Relaxed point defects in Bi4O7 (P-1)

Each is one defect in a periodic cell, named by the atoms that it adds and removes. Nearby atoms may have rearranged, and its site needn't be the most stable one. Unless it was free, the lattice is the bulk crystal's, which may come from another functional.

One Bi vacancy (Bi23O42, charge +1), loosely relaxed in r2SCAN:
65
Lattice="5.3261 -4.4527 7.4554 6.6058 -2.3456 -7.4506 8.3731 6.8323 -0.0056" pbc="T T T"
Bi 12.356 1.307 -6.487
O 10.443 0.196 -6.399
O 5.873 -1.251 -5.753
O 11.244 2.619 -5.052
O 8.601 -0.85 -4.565
Bi 9.249 1.757 -4.515
O 11.254 -1.752 -3.956
O 6.513 0.958 -4.011
O 13.201 0.85 -3.911
Bi 6.669 -1.121 -3.769
O 7.062 -3.174 -3.376
O 4.639 -1.444 -3.339
Bi 10.87 -4.114 -2.772
Bi 12.391 2.582 -2.829
O 10.434 1.808 -2.402
O 17.258 1.829 -2.343
Bi 3.147 -0.637 -1.806
Bi 16.705 -0.453 -1.786
O 13.781 -1.208 -1.698
O 7.21 -1.124 -1.701
O 9.829 -2.675 -1.055
O 6.716 1.913 -1.056
Bi 7.836 -3.346 -1.006
O 11.399 4.061 -0.985
O 11.759 -4.865 -0.872
Bi 14.541 -3.547 -0.923
O 13.086 1.806 -0.86
Bi 9.418 2.936 -0.879
O 18.242 -0.485 -0.252
Bi 20.27 0.049 0.011
Bi 6.856 0.097 -0.02
O 15.619 0.422 0.002
O 4.692 -0.299 0.08
Bi 13.552 -0.063 0.078
O 2.074 0.459 0.124
O 8.894 0.771 0.224
O 11.552 -0.558 0.668
Bi 10.871 -3.08 0.824
Bi 12.665 3.392 0.834
O 13.935 -1.985 0.885
O 7.107 -1.741 0.947
O 10.709 2.52 1.13
O 8.513 5.053 1.074
O 8.907 -4.032 1.168
O 13.47 1.342 1.64
O 6.398 1.363 1.579
Bi 3.488 0.524 1.733
Bi 17.12 0.665 1.838
Bi 10.211 0.537 1.873
O 3.054 -1.527 2.32
O 9.737 -1.55 2.354
Bi 7.824 -2.585 2.872
Bi 9.522 4.361 2.855
O 8.859 1.297 3.312
O 15.725 1.441 3.47
O 13.303 3.255 3.513
Bi 6.734 1.121 3.644
O 11.452 0.879 3.683
Bi 13.627 1.186 3.734
O 13.722 -0.903 3.979
O 7.01 -0.918 4.07
Bi 11.041 -1.822 4.61
O 9.065 -2.721 5.028
O 14.251 1.261 5.773
O 9.888 -0.279 6.454

One Bi vacancy (Bi23O42, charge +3), loosely relaxed in r2SCAN:
65
Lattice="5.3261 -4.4527 7.4554 6.6058 -2.3456 -7.4506 8.3731 6.8323 -0.0056" pbc="T T T"
O 10.502 0.226 -6.364
O 5.82 -1.278 -5.744
O 11.601 3.038 -5.121
O 8.598 -0.812 -4.638
Bi 9.034 1.666 -4.451
O 12.985 0.84 -4.018
O 11.252 -1.827 -3.922
O 6.798 1.008 -3.929
Bi 6.671 -1.116 -3.793
O 4.579 -1.381 -3.505
O 7.082 -3.158 -3.401
Bi 10.859 -4.144 -2.802
Bi 12.402 2.608 -2.825
O 10.42 1.877 -2.467
O 17.214 1.825 -2.414
Bi 3.16 -0.626 -1.787
Bi 16.63 -0.482 -1.752
O 7.105 -1.163 -1.709
O 13.953 -1.092 -1.709
Bi 7.778 -3.395 -1.105
O 9.769 -2.707 -1.059
O 6.679 1.961 -0.969
O 11.415 4.072 -0.969
O 13.128 1.775 -0.853
Bi 9.434 2.953 -0.877
O 11.756 -4.816 -0.845
O 18.162 -0.271 -0.116
Bi 11.91 -6.748 0.006
O 4.69 -0.303 0.044
Bi 6.869 0.079 -0.023
Bi 13.52 -0.089 0.117
O 15.645 0.384 0.146
O 2.108 0.481 0.094
O 8.885 0.779 0.224
O 11.505 -0.589 0.648
Bi 10.84 -3.086 0.758
Bi 12.676 3.382 0.83
O 13.903 -1.997 0.939
O 7.109 -1.755 0.958
Bi 5.864 3.548 0.985
O 8.524 5.071 1.018
O 10.706 2.521 1.143
O 8.906 -4.188 1.175
O 6.361 1.295 1.601
Bi 3.537 0.528 1.724
O 13.373 1.313 1.661
Bi 17.146 0.613 1.793
Bi 10.196 0.536 1.883
O 3.075 -1.524 2.309
O 9.72 -1.561 2.378
Bi 9.546 4.357 2.811
Bi 7.807 -2.562 2.896
O 8.834 1.354 3.313
O 15.754 1.236 3.369
O 13.375 3.229 3.534
O 11.416 0.86 3.728
Bi 6.718 1.123 3.673
Bi 13.602 1.141 3.726
O 13.569 -0.954 4.045
O 7.037 -0.913 4.125
Bi 11.064 -1.76 4.649
O 9.066 -2.74 5.073
O 14.255 1.296 5.744
O 9.961 -0.299 6.421
Bi 8.003 -1.264 6.539

One Bi vacancy (Bi23O42, charge -1), loosely relaxed in r2SCAN:
65
Lattice="5.3261 -4.4527 7.4554 6.6058 -2.3456 -7.4506 8.3731 6.8323 -0.0056" pbc="T T T"
Bi 12.345 1.284 -6.46
O 10.454 0.175 -6.41
O 5.919 -1.258 -5.747
O 11.242 2.654 -5.07
O 8.644 -0.872 -4.542
Bi 9.238 1.764 -4.499
O 6.661 0.982 -3.957
O 11.305 -1.781 -3.931
O 13.081 0.842 -3.931
Bi 6.691 -1.111 -3.77
O 7.042 -3.171 -3.411
O 4.662 -1.355 -3.314
Bi 10.896 -4.138 -2.8
Bi 12.395 2.589 -2.808
O 17.284 1.818 -2.372
O 10.432 1.895 -2.376
Bi 3.183 -0.592 -1.786
Bi 16.7 -0.468 -1.793
O 13.847 -1.244 -1.679
O 7.222 -1.122 -1.702
O 9.808 -2.673 -1.092
O 11.856 -4.953 -0.978
Bi 7.848 -3.382 -0.966
O 6.654 1.978 -1.046
O 11.464 4.122 -1.01
O 13.08 1.772 -0.851
Bi 9.431 3.02 -0.829
O 18.206 -0.428 -0.175
Bi 20.267 0.037 0.015
Bi 6.903 0.137 -0.042
O 4.724 -0.292 0.057
Bi 13.465 -0.138 0.103
O 2.089 0.407 0.174
O 15.48 0.459 0.213
O 8.881 0.872 0.18
O 11.494 -0.751 0.257
Bi 10.873 -2.988 0.783
Bi 12.659 3.382 0.82
O 13.906 -2.065 0.912
O 7.171 -1.717 0.915
O 8.87 -4.084 1.062
O 10.648 2.73 1.082
O 8.509 5.019 1.063
O 6.392 1.338 1.584
Bi 3.528 0.523 1.74
O 12.996 1.199 1.727
Bi 10.313 0.546 1.804
Bi 17.08 0.629 1.796
O 9.763 -1.734 2.292
O 3.083 -1.532 2.338
Bi 7.855 -2.626 2.83
Bi 9.542 4.345 2.854
O 8.829 1.368 3.358
O 15.664 1.408 3.421
O 13.336 3.285 3.411
Bi 6.785 1.12 3.661
Bi 13.598 1.211 3.786
O 13.609 -0.904 3.852
O 7.059 -0.944 4.054
O 11.584 0.988 4.301
Bi 11.061 -1.782 4.581
O 9.087 -2.711 5.025
O 14.321 1.25 5.797
Bi 7.933 -1.194 6.495
O 9.892 -0.282 6.464

One Bi vacancy (Bi23O42, charge -3), loosely relaxed in r2SCAN:
65
Lattice="5.3261 -4.4527 7.4554 6.6058 -2.3456 -7.4506 8.3731 6.8323 -0.0056" pbc="T T T"
O 10.486 0.303 -6.439
Bi 12.406 1.334 -6.449
O 6 -1.176 -5.766
O 11.621 2.796 -5.123
O 8.67 -1.112 -4.132
O 6.255 0.843 -4.053
O 13.262 0.893 -4.035
Bi 6.643 -1.205 -3.727
O 15.151 3.526 -3.473
O 11.429 -1.35 -3.272
O 4.635 -1.49 -3.221
Bi 10.934 -4.182 -2.859
Bi 12.47 2.619 -2.907
O 17.314 1.87 -2.342
O 10.562 1.807 -2.196
Bi 9.952 -0.436 -1.871
O 14.149 -1.119 -1.762
Bi 3.208 -0.493 -1.803
Bi 16.726 -0.469 -1.804
O 7.324 -1.181 -1.693
O 6.619 1.769 -1.076
Bi 9.328 3.226 -1.113
O 9.777 -2.577 -1.04
O 13.309 1.828 -0.951
O 11.314 4.236 -0.999
O 11.718 -4.846 -0.935
Bi 7.85 -3.531 -0.907
Bi 14.591 -3.433 -0.659
O 11.444 -0.505 -0.213
O 18.286 -0.426 -0.23
O 4.714 -0.541 -0.149
Bi 11.948 -6.736 0.015
Bi 6.771 -0.025 0.003
Bi 13.522 -0.047 0.001
O 8.81 0.506 0.161
O 15.587 0.482 0.169
O 2.06 0.615 0.199
O 13.719 -1.939 0.803
Bi 10.91 -3.15 0.927
O 7.019 -1.9 0.946
Bi 12.444 3.599 0.853
O 8.948 -4.093 0.977
O 8.561 5.056 1.023
O 10.537 2.677 1.083
O 6.187 1.128 1.672
O 12.974 1.086 1.716
Bi 17.073 0.517 1.793
Bi 3.564 0.605 1.826
Bi 10.357 0.56 1.783
O 3.037 -1.788 2.295
O 9.763 -1.738 2.299
Bi 9.448 4.228 2.809
Bi 7.849 -2.617 2.881
O 8.859 1.339 3.228
O 15.631 1.258 3.323
O 5.117 -3.569 3.494
Bi 6.849 1.152 3.698
Bi 13.594 1.143 3.765
O 6.882 -0.947 3.87
O 11.528 1.117 4.102
O 13.632 -0.851 4.362
Bi 11.084 -1.867 4.577
O 9.096 -2.636 5.062
O 14.344 1.368 5.786
O 9.953 -0.185 6.529

One Bi vacancy (Bi23O42, charge -5), loosely relaxed in r2SCAN:
65
Lattice="5.3261 -4.4527 7.4554 6.6058 -2.3456 -7.4506 8.3731 6.8323 -0.0056" pbc="T T T"
Bi 12.315 1.485 -6.628
O 10.441 0.339 -6.413
O 5.962 -1.237 -5.756
O 11.24 2.697 -5.1
O 8.635 -0.777 -4.569
Bi 9.215 1.726 -4.53
O 13.225 0.901 -3.934
O 6.624 0.992 -3.925
Bi 6.74 -1.12 -3.813
Bi 13.342 -1.208 -3.724
O 7.174 -3.185 -3.46
O 11.342 -1.519 -3.448
O 4.723 -1.419 -3.301
Bi 12.434 2.573 -2.821
Bi 10.957 -3.921 -2.745
O 10.422 2.023 -2.427
O 17.37 1.794 -2.162
O 7.335 -1.114 -1.753
Bi 3.243 -0.561 -1.819
O 13.95 -1.166 -1.661
Bi 16.646 -0.506 -1.741
O 9.084 5.284 -1.729
O 9.758 -2.593 -1.083
Bi 7.861 -3.467 -0.994
O 6.626 1.965 -1.041
O 12.004 -4.221 -0.882
O 13.075 1.753 -0.88
O 11.46 4.141 -0.901
Bi 9.425 3.16 -0.817
O 4.805 -0.435 -0.271
O 18.027 -0.733 -0.053
Bi 6.863 0.077 -0.077
O 2.187 0.688 -0.036
Bi 13.439 -0.119 0.106
O 11.464 -0.73 0.217
O 15.464 0.436 0.243
O 8.796 0.788 0.274
Bi 10.901 -3.01 0.737
O 13.813 -2.082 0.92
O 7.052 -1.792 0.916
Bi 12.559 3.514 0.896
O 8.885 -4.13 0.965
O 8.691 5.014 0.995
O 10.604 2.66 1.083
O 6.171 1.1 1.639
Bi 3.659 0.576 1.742
O 12.991 1.235 1.745
Bi 10.259 0.49 1.83
Bi 17.125 0.602 1.78
O 3.101 -1.837 2.266
O 9.648 -1.677 2.365
Bi 7.765 -2.623 2.831
Bi 9.53 4.253 2.805
O 8.769 1.266 3.346
O 15.639 1.297 3.271
O 13.427 -0.962 3.688
O 5.233 -3.569 3.838
Bi 13.616 1.153 3.798
O 6.9 -0.998 4.006
O 11.583 1.053 4.32
Bi 11.035 -1.772 4.571
O 9.073 -2.775 5.018
O 9.889 -0.332 6.382
Bi 7.862 -1.41 6.606
Bi 5.315 -4.394 7.306

One Bi vacancy (Bi23O42, charge -2, atomic moments summing to 0.9 μB), loosely relaxed in r2SCAN:
65
Lattice="5.3261 -4.4527 7.4554 6.6058 -2.3456 -7.4506 8.3731 6.8323 -0.0056" pbc="T T T"
Bi 12.431 1.311 -6.474
O 10.492 0.339 -6.408
O 5.934 -1.233 -5.755
O 11.703 2.904 -5.145
O 8.654 -1.132 -4.141
O 6.264 0.832 -4.05
O 13.193 0.901 -4.063
Bi 6.629 -1.217 -3.731
O 15.147 3.519 -3.432
O 4.572 -1.479 -3.345
O 11.419 -1.371 -3.263
Bi 12.49 2.619 -2.863
Bi 10.939 -4.19 -2.846
O 17.305 1.871 -2.363
O 10.576 1.787 -2.195
Bi 9.952 -0.444 -1.859
O 14.15 -1.113 -1.755
Bi 3.205 -0.488 -1.806
Bi 16.716 -0.471 -1.817
O 7.29 -1.197 -1.697
O 6.599 1.785 -1.051
Bi 9.34 3.216 -1.117
O 9.759 -2.596 -0.99
O 13.363 1.814 -0.957
O 11.327 4.224 -1.013
O 11.721 -4.845 -0.921
Bi 7.822 -3.533 -0.935
Bi 14.598 -3.429 -0.653
O 4.717 -0.558 -0.16
O 11.436 -0.492 -0.199
O 18.252 -0.359 -0.183
Bi 11.951 -6.737 0.009
Bi 13.517 -0.055 0.011
Bi 6.771 -0.028 0.007
O 8.808 0.514 0.153
O 15.597 0.468 0.198
O 2.062 0.621 0.195
O 13.691 -1.953 0.804
Bi 10.931 -3.152 0.95
O 7.041 -1.912 0.934
Bi 12.441 3.624 0.861
O 8.964 -4.179 1.006
O 8.556 5.056 1.01
O 10.538 2.684 1.083
O 6.191 1.14 1.667
O 12.962 1.085 1.718
Bi 3.56 0.615 1.832
Bi 10.348 0.568 1.784
Bi 17.093 0.55 1.765
O 3.038 -1.78 2.291
O 9.763 -1.756 2.289
Bi 9.448 4.23 2.804
Bi 7.837 -2.608 2.895
O 8.852 1.368 3.246
O 15.675 1.271 3.293
O 5.149 -3.573 3.503
Bi 6.838 1.162 3.701
Bi 13.604 1.141 3.753
O 6.876 -0.937 3.867
O 11.539 1.114 4.121
O 13.672 -0.848 4.337
Bi 11.082 -1.874 4.58
O 9.097 -2.646 5.061
O 14.348 1.37 5.773
O 9.967 -0.19 6.518

One O vacancy (Bi24O41, charge +2), loosely relaxed in r2SCAN:
65
Lattice="5.3261 -4.4527 7.4554 6.6058 -2.3456 -7.4506 8.3731 6.8323 -0.0056" pbc="T T T"
O 10.382 0.275 -6.519
Bi 12.315 1.255 -6.547
O 6.07 -1.134 -5.742
O 11.173 2.713 -5.135
Bi 9.234 1.876 -4.612
O 13.197 0.927 -4.023
O 6.766 0.904 -3.872
O 7.605 -2.876 -3.652
Bi 6.529 -1.127 -3.662
Bi 13.434 -1.144 -3.703
O 4.598 -1.491 -3.214
O 11.417 -1.371 -3.224
Bi 10.891 -4.196 -2.874
Bi 12.429 2.589 -2.825
O 10.506 1.815 -2.273
O 17.303 1.836 -2.339
Bi 3.082 -0.556 -1.795
Bi 10.009 -0.477 -1.758
Bi 16.734 -0.506 -1.816
O 7.278 -1.114 -1.673
O 14.139 -1.139 -1.676
O 9.765 -2.598 -1.015
O 13.258 1.833 -0.966
O 11.362 4.184 -0.991
O 11.658 -4.902 -0.936
Bi 7.843 -3.562 -0.944
O 6.513 1.929 -0.878
Bi 9.4 3.273 -0.874
O 11.45 -0.547 -0.164
O 18.238 -0.518 -0.151
O 4.649 -0.42 -0.082
Bi 6.774 0.038 0.029
Bi 13.52 -0.012 0.005
Bi 20.268 0.051 -0.004
O 2.026 0.533 0.109
O 8.825 0.557 0.15
O 15.559 0.54 0.155
Bi 10.887 -3.2 0.828
O 8.921 -4.154 0.947
O 7.01 -1.839 0.946
Bi 12.549 3.514 0.933
O 8.613 4.98 0.938
O 13.697 -1.857 1.002
O 10.524 2.7 1.085
Bi 3.645 0.499 1.636
O 6.063 1.083 1.733
O 12.904 1.134 1.687
Bi 17.03 0.543 1.771
Bi 10.295 0.551 1.841
O 3.136 -1.813 2.244
O 9.823 -1.823 2.354
Bi 7.844 -2.586 2.829
Bi 9.537 4.29 2.773
O 8.84 1.474 3.247
O 15.609 1.361 3.287
O 13.337 3.237 3.423
Bi 13.585 1.161 3.725
O 7.096 -0.893 4.01
O 13.786 -0.939 4.02
O 11.572 0.871 4.201
Bi 11.065 -1.802 4.654
O 9.087 -2.672 5.11
O 14.276 1.242 5.757
Bi 7.977 -1.24 6.449
O 9.949 -0.295 6.382

One O vacancy (Bi24O41, charge +4), loosely relaxed in r2SCAN:
65
Lattice="5.3261 -4.4527 7.4554 6.6058 -2.3456 -7.4506 8.3731 6.8323 -0.0056" pbc="T T T"
O 10.38 0.305 -6.506
Bi 12.352 1.133 -6.371
O 11.193 2.711 -5.067
Bi 9.23 1.896 -4.59
O 8.048 -2.484 -4.179
O 13.051 0.866 -4.074
O 6.703 0.906 -3.926
Bi 6.568 -1.129 -3.739
Bi 13.416 -1.168 -3.645
O 4.653 -1.66 -3.301
O 11.417 -1.504 -3.137
Bi 10.828 -4.269 -2.84
Bi 12.371 2.581 -2.806
O 17.222 1.565 -2.408
O 10.451 1.798 -2.251
Bi 3.152 -0.583 -1.771
Bi 16.757 -0.499 -1.847
O 7.232 -1.206 -1.703
Bi 9.986 -0.522 -1.73
O 14.064 -1.165 -1.632
O 11.751 -4.88 -0.987
O 9.719 -2.64 -0.954
O 11.336 4.145 -1.003
O 13.258 1.821 -0.943
O 6.483 1.886 -0.89
Bi 9.332 3.28 -0.919
Bi 7.76 -3.458 -0.695
O 18.22 -0.38 -0.275
O 11.387 -0.481 -0.075
O 15.646 0.399 -0.063
Bi 11.919 -6.75 -0.04
O 4.657 -0.507 -0.026
Bi 6.75 0.004 0.01
Bi 13.493 -0.016 0.015
O 2.065 0.481 0.079
O 8.792 0.523 0.178
Bi 10.899 -3.169 0.908
O 7.07 -1.933 0.892
Bi 12.51 3.52 0.889
O 8.517 5.009 0.885
O 13.679 -1.829 1.036
O 8.896 -4.133 1.064
O 10.445 2.76 1.156
O 11.289 -5.577 1.648
Bi 3.534 0.46 1.71
Bi 17.09 0.503 1.728
O 6.177 1.102 1.745
O 12.863 1.117 1.714
Bi 10.302 0.584 1.85
O 3.152 -1.815 2.215
O 9.839 -1.806 2.385
Bi 9.533 4.394 2.711
Bi 7.863 -2.638 2.893
O 15.632 1.396 3.18
O 5.082 -3.545 3.442
O 8.963 1.616 3.642
Bi 13.634 1.205 3.72
O 7.122 -0.886 3.993
O 13.787 -0.889 4.051
O 11.556 1.009 4.205
Bi 11.049 -1.808 4.656
O 9.087 -2.675 5.125
O 14.347 1.264 5.732
O 9.903 -0.176 6.262
Bi 7.968 -1.215 6.463

One O vacancy (Bi24O41, charge -2), loosely relaxed in r2SCAN:
65
Lattice="5.3261 -4.4527 7.4554 6.6058 -2.3456 -7.4506 8.3731 6.8323 -0.0056" pbc="T T T"
Bi 12.303 1.309 -6.589
O 10.402 0.233 -6.502
O 11.131 2.678 -5.298
Bi 9.25 1.807 -4.658
O 6.55 1.017 -4.093
O 13.353 0.936 -3.889
Bi 6.798 -1.201 -3.773
Bi 13.437 -1.176 -3.704
O 15.071 3.349 -3.308
O 4.777 -1.312 -3.219
O 11.403 -1.285 -3.225
Bi 10.887 -4.144 -2.846
Bi 12.636 2.747 -2.816
O 17.303 1.79 -2.342
O 10.645 1.773 -2.154
Bi 3.202 -0.51 -1.895
O 14.222 -1.306 -1.757
Bi 16.739 -0.507 -1.797
Bi 9.956 -0.504 -1.709
O 7.287 -1.165 -1.598
O 11.707 -4.93 -0.99
O 9.733 -2.674 -1.042
O 6.522 1.848 -0.973
Bi 9.501 3.19 -0.957
O 11.394 4.249 -1.048
Bi 7.762 -3.7 -0.899
Bi 14.528 -3.529 -0.908
O 13.439 2.244 -0.92
O 18.261 -0.611 -0.187
O 11.315 -0.621 -0.104
O 4.629 -0.421 -0.077
Bi 6.763 -0.001 0.021
Bi 13.564 0.039 -0.016
Bi 20.284 0.039 -0.013
O 15.79 0.733 0.039
O 2.02 0.566 0.173
O 8.803 0.566 0.182
Bi 10.886 -3.156 0.918
O 13.712 -2.117 0.949
O 10.576 2.634 0.912
Bi 12.547 3.553 0.9
O 6.891 -1.864 1.017
O 8.572 5.029 1.047
O 8.92 -4.093 1.105
O 11.207 -5.624 1.597
Bi 3.637 0.47 1.653
Bi 17.155 0.592 1.744
O 6.068 1.071 1.725
O 12.92 1.361 1.749
Bi 10.344 0.535 1.793
O 9.752 -1.73 2.324
O 2.987 -1.745 2.376
Bi 7.783 -2.608 2.853
Bi 9.39 4.187 2.89
O 8.821 1.361 3.164
O 15.679 1.4 3.292
O 5.15 -3.485 3.522
Bi 13.635 1.236 3.721
O 13.867 -0.902 3.881
O 6.894 -0.942 3.952
O 11.645 0.975 4.238
Bi 11.063 -1.855 4.558
O 9.097 -2.64 5.073
O 14.323 1.256 5.754
O 9.898 -0.248 6.508

One O vacancy (Bi24O41, charge -4), loosely relaxed in r2SCAN:
65
Lattice="5.3261 -4.4527 7.4554 6.6058 -2.3456 -7.4506 8.3731 6.8323 -0.0056" pbc="T T T"
O 10.412 0.392 -6.446
O 6.105 -1.211 -5.838
O 11.206 2.729 -4.94
Bi 9.24 1.861 -4.51
O 8.747 -1.044 -4.198
O 6.625 0.919 -3.927
Bi 6.709 -1.189 -3.762
O 13.464 1.034 -3.819
Bi 13.453 -1.095 -3.73
O 15.048 3.546 -3.651
O 4.655 -1.247 -3.28
O 11.457 -1.262 -3.211
Bi 10.865 -4.091 -2.908
Bi 12.506 2.671 -2.786
O 17.357 1.822 -2.364
O 10.608 1.714 -2.284
Bi 3.241 -0.514 -1.77
Bi 9.982 -0.503 -1.777
Bi 16.699 -0.495 -1.836
O 7.344 -1.281 -1.745
O 14.096 -1.115 -1.68
O 11.737 -4.732 -1.05
O 11.274 4.176 -0.993
Bi 7.772 -3.588 -0.857
O 9.705 -2.584 -0.909
O 13.288 1.891 -0.862
O 6.611 2.1 -0.886
Bi 9.406 2.948 -0.729
O 18.17 -0.506 -0.255
O 4.664 -0.592 -0.193
O 11.524 -0.613 -0.161
Bi 6.842 -0.017 0.094
Bi 13.546 0.001 0.065
O 2.199 0.839 0.112
O 9.072 0.777 0.056
O 15.579 0.524 0.212
Bi 5.805 3.629 0.836
Bi 10.9 -3.212 0.857
O 6.875 -2.326 0.902
O 8.451 4.641 0.877
O 8.977 -4.233 0.977
O 13.764 -1.866 1.04
Bi 12.528 3.741 0.961
O 10.635 2.635 1.138
O 6.119 1.478 1.741
Bi 17.109 0.503 1.826
Bi 3.598 0.58 1.75
O 12.953 1.065 1.818
Bi 10.427 0.52 1.873
O 2.867 -1.665 2.125
O 9.693 -1.826 2.196
Bi 7.773 -2.735 2.79
Bi 9.342 4.156 2.782
O 8.826 1.46 3.116
O 15.67 1.465 3.097
O 4.95 -3.38 3.302
O 6.958 -0.868 3.721
Bi 13.618 1.247 3.879
O 13.672 -1.023 4.126
O 11.412 0.913 4.133
Bi 11.131 -1.765 4.666
O 9.167 -2.734 5.261
O 9.944 -0.305 6.371
Bi 7.999 -1.396 6.614
Bi 13.708 2.373 7.314

One O vacancy (Bi24O41, charge +1, atomic moments summing to 0.9 μB), loosely relaxed in r2SCAN:
65
Lattice="5.3261 -4.4527 7.4554 6.6058 -2.3456 -7.4506 8.3731 6.8323 -0.0056" pbc="T T T"
Bi 12.307 1.273 -6.552
O 10.382 0.264 -6.501
O 11.185 2.673 -5.126
Bi 9.228 1.884 -4.599
O 13.259 0.922 -4
O 6.595 1.03 -4.006
Bi 13.419 -1.164 -3.704
Bi 6.654 -1.123 -3.721
O 7.212 -3.217 -3.421
O 4.674 -1.394 -3.238
O 11.392 -1.331 -3.244
Bi 10.926 -4.184 -2.87
Bi 12.47 2.602 -2.845
O 10.531 1.827 -2.279
O 17.34 1.8 -2.31
Bi 3.145 -0.547 -1.856
Bi 16.739 -0.501 -1.796
O 14.108 -1.148 -1.675
Bi 10.007 -0.475 -1.729
O 7.327 -1.133 -1.625
O 11.73 -4.916 -0.992
Bi 7.822 -3.564 -1.015
O 9.762 -2.606 -1.016
O 13.296 1.86 -0.971
O 11.389 4.201 -1.016
O 6.528 1.899 -0.931
Bi 9.433 3.267 -0.887
O 11.469 -0.514 -0.153
O 18.249 -0.538 -0.166
O 4.653 -0.414 -0.095
Bi 11.912 -6.784 -0.015
Bi 6.781 0.03 0.029
Bi 13.544 0.003 0.004
O 2.028 0.583 0.128
O 15.588 0.517 0.15
O 8.833 0.556 0.175
Bi 10.859 -3.219 0.899
Bi 12.551 3.54 0.91
O 8.901 -4.148 1.007
O 6.914 -1.825 1.007
O 13.722 -1.85 1.002
O 10.563 2.653 1.005
O 8.635 4.996 0.972
O 11.283 -5.616 1.632
Bi 3.652 0.491 1.622
O 6.064 1.103 1.72
O 12.963 1.167 1.68
Bi 10.315 0.536 1.839
Bi 17.091 0.57 1.774
O 3.094 -1.819 2.258
O 9.77 -1.784 2.327
Bi 7.794 -2.595 2.828
Bi 9.51 4.215 2.809
O 8.828 1.362 3.253
O 15.651 1.367 3.308
O 13.447 3.283 3.415
Bi 13.617 1.194 3.723
O 6.976 -0.922 4.027
O 13.801 -0.91 4.002
O 11.6 0.982 4.177
Bi 11.042 -1.795 4.627
O 9.075 -2.643 5.12
O 14.292 1.227 5.759
O 9.918 -0.269 6.448
Bi 7.958 -1.255 6.496

One O vacancy (Bi24O41, charge -3, atomic moments summing to 0.9 μB), loosely relaxed in r2SCAN:
65
Lattice="5.3261 -4.4527 7.4554 6.6058 -2.3456 -7.4506 8.3731 6.8323 -0.0056" pbc="T T T"
O 10.4 0.392 -6.424
O 6.073 -1.256 -5.843
O 11.241 2.713 -4.982
Bi 9.261 1.876 -4.532
O 8.743 -1.004 -4.199
O 6.591 0.925 -3.936
O 13.46 1.024 -3.851
Bi 6.706 -1.183 -3.767
Bi 13.458 -1.104 -3.737
O 15.071 3.549 -3.639
O 4.657 -1.257 -3.282
O 11.463 -1.286 -3.202
Bi 10.863 -4.098 -2.888
Bi 12.514 2.661 -2.805
O 17.343 1.813 -2.363
O 10.6 1.719 -2.301
O 7.35 -1.285 -1.754
Bi 3.246 -0.515 -1.772
Bi 9.979 -0.513 -1.786
Bi 16.678 -0.473 -1.799
O 14.11 -1.118 -1.69
O 11.735 -4.703 -1.016
O 11.28 4.175 -0.994
Bi 7.759 -3.577 -0.869
O 9.706 -2.599 -0.929
O 13.286 1.882 -0.886
O 6.609 2.09 -0.905
Bi 9.414 2.947 -0.74
O 4.647 -0.625 -0.173
O 11.514 -0.621 -0.152
O 18.139 -0.438 -0.164
Bi 13.536 -0.004 0.04
Bi 6.828 -0.031 0.08
O 2.157 0.817 0.137
O 9.069 0.767 0.078
O 15.57 0.524 0.205
Bi 10.886 -3.211 0.856
O 6.877 -2.303 0.901
Bi 5.807 3.606 0.855
Bi 12.512 3.763 0.924
O 8.503 4.726 0.853
O 8.959 -4.232 0.981
O 13.787 -1.871 1.009
O 10.627 2.642 1.122
O 6.118 1.457 1.74
Bi 10.405 0.513 1.842
Bi 17.138 0.498 1.787
Bi 3.584 0.574 1.763
O 12.946 1.065 1.782
O 9.668 -1.794 2.176
O 2.891 -1.675 2.156
Bi 7.774 -2.705 2.786
Bi 9.351 4.178 2.77
O 8.863 1.413 3.187
O 15.663 1.373 3.185
O 4.976 -3.418 3.34
O 6.94 -0.879 3.713
Bi 13.613 1.232 3.793
O 13.716 -0.967 4.115
O 11.501 0.938 4.215
Bi 11.102 -1.778 4.674
O 9.17 -2.723 5.276
O 9.942 -0.291 6.398
Bi 7.995 -1.362 6.629
Bi 13.714 2.381 7.285

One interstitial Bi atom (Bi25O42, charge +1), loosely relaxed in r2SCAN:
67
Lattice="5.3261 -4.4527 7.4554 6.6058 -2.3456 -7.4506 8.3731 6.8323 -0.0056" pbc="T T T"
Bi 12.225 1.242 -6.559
O 10.385 0.193 -6.247
O 6.094 -1.253 -5.75
O 10.941 2.771 -5.454
Bi 9.069 1.188 -4.503
O 8.681 -1.053 -4.297
O 6.791 0.91 -3.851
Bi 6.681 -1.205 -3.684
Bi 13.496 -1.244 -3.611
O 15.001 3.54 -3.516
O 4.654 -1.303 -3.238
O 11.457 -1.338 -3.167
O 13.437 0.879 -3.155
Bi 10.851 -4.148 -2.803
Bi 12.566 3.121 -2.836
O 17.248 1.757 -2.395
Bi 16.678 -0.489 -1.774
Bi 3.186 -0.394 -1.756
O 7.356 -1.107 -1.664
Bi 9.879 -0.61 -1.672
O 11.056 1.656 -1.701
O 14.158 -1.407 -1.551
O 9.803 -2.733 -1.104
O 11.387 4.288 -1.12
O 11.814 -4.93 -0.978
O 13.641 2.812 -1.021
Bi 12.933 0.66 -0.938
Bi 7.754 -3.776 -0.819
O 6.497 1.952 -0.803
Bi 9.549 3.241 -0.777
O 4.719 -0.435 -0.176
O 18.315 -0.423 -0.188
O 11.284 -0.791 -0.002
Bi 0.076 -0.011 -0.042
O 15.862 0.87 -0.015
Bi 6.788 0.035 0.059
O 2.14 0.422 0.17
O 8.831 0.545 0.188
Bi 11.015 -2.95 0.826
O 8.707 4.894 0.818
O 9.002 -4.016 1.113
O 13.516 -2.738 1.12
O 6.966 -1.822 1.052
O 10.528 2.787 1.078
Bi 12.63 3.647 1.086
Bi 14.482 -0.585 1.379
O 12.847 1.427 1.574
Bi 17.404 0.721 1.657
Bi 3.693 0.4 1.814
O 6.223 1.14 1.805
Bi 10.363 0.57 1.852
O 9.864 -1.699 2.432
O 2.937 -1.776 2.486
Bi 7.912 -2.62 2.87
O 15.429 1.031 2.868
Bi 9.387 4.18 2.856
O 8.863 1.431 3.286
O 5.118 -3.473 3.425
O 13.526 -0.895 3.39
Bi 13.511 1.277 3.69
O 7.044 -0.999 4.065
O 11.534 1.004 4.191
Bi 11.134 -1.791 4.658
O 9.201 -2.662 5.052
O 14.289 1.251 5.655
Bi 7.867 -1.236 6.468
O 9.937 -0.34 6.519
